Computed properties of Na3TeO4Cl (P-43m)

Na3TeO4Cl was built from Cs3TeO4Cl (P-43m; itself a constructed crystal) by replacing Cs by Na.

VASP relaxed the cell in HSE06, with PBE PAW potentials (O, Na_pv, Cl, Te_GW), a 520 eV cutoff, Gaussian smearing of 0.02 eV, 25% exact exchange screened at 0.2 1/Å, and energies, forces and stresses corrected to twice the k-points along each axis by r2SCAN's change. A copy was also relaxed with r2SCAN (VASP) and the machine-learned potential MACE-MPA-0.

Computing times, on virtual CPUs of a shared Intel Xeon server
Method | k-points | One run
HSE06 (VASP) | 3×3×3 | 3.9 min on 2 CPUs
r2SCAN (VASP) | 5×5×5 | 72 s on 1 CPU
MVS (VASP) | 5×5×5 | 54 s on 1 CPU
DD-r2SCANH (VASP) | 3×3×3 | 3.1 min on 2 CPUs
HSE06+BSE (VASP) | 5×5×5 | 8.2 min on 16 CPUs
MACE-MPA-0 | n/a | under 1 s on 1 CPU
One run is the wall time to compute the 9-atom cell from scratch, at fixed geometry with those k-points, plus any analysis of its bands, orbitals and charges, which differs between methods. One run of DD-r2SCANH (VASP) leaves out the run for its permittivity. Semilocal runs correct the energies, forces and stresses of HSE06 (VASP) for a coarse k-mesh, and a single run's time leaves them out. The time of a method with +BSE in its name includes its semilocal bands and screening, but not the run whose gap it borrows.

A machine-learned potential finds that this structure, once disturbed, distorts and gains at least 31 meV per atom. Spin-orbit coupling is left out of the properties listed below, though the crystal holds Te. The HSE06 k-mesh is coarse, which can put its gap about 0.05 eV off.

The crystal is cubic (P-43m). Its primitive cell in extended XYZ format, in Å:
9
Lattice="5.461 0 0 0 5.461 0 0 0 5.461" pbc="T T T"
O 1.048 1.048 1.048
O 1.048 4.413 4.413
O 4.413 4.413 1.048
O 4.413 1.048 4.413
Cl 2.731 2.731 2.731
Te 0 0 0
Na 0 2.731 2.731
Na 2.731 0 2.731
Na 2.731 2.731 0

Property | Method and value
Band gap (eV) | HSE06 gives 4.51, r2SCAN gives 3.42
Formation energy (eV/atom) | HSE06 gives −1.454, r2SCAN gives −1.588, MACE-MPA-0 gives −1.566
Volume per atom (Å³) | HSE06 gives 18.10, r2SCAN gives 17.66, MACE-MPA-0 gives 18.31
Bulk modulus (GPa) | MACE-MPA-0 gives 29

In HSE06 the gap is indirect. The hybrid DD-r2SCANH in the program VASP disagrees on the band gap, giving 6.48 eV. Excitons were added by the Bethe-Salpeter equation (HSE06+BSE, in VASP), on PBEsol bands moved rigidly to the gap of HSE06. In tests, such excitons' binding energies lay up to 35% above those of published calculations. The ions are held still. In a polar crystal their screening weakens the real binding, at times severalfold if it is well under 1 eV. HSE06's gap is often 1 to 3 eV too narrow in a wide-gap crystal, and about 1 eV in a thin film, which puts the excitons too low by as much, and an index up to 15% too high. In HSE06+BSE, the lowest direct exciton's binding energy is 2.28 eV and the lowest bright exciton's energy is 3.38 eV. The binding energy counts from the smallest direct gap, and that exciton is dark or weak.

At 0 K, PBEsol in the program GPAW finds no imaginary vibration at the zone centre.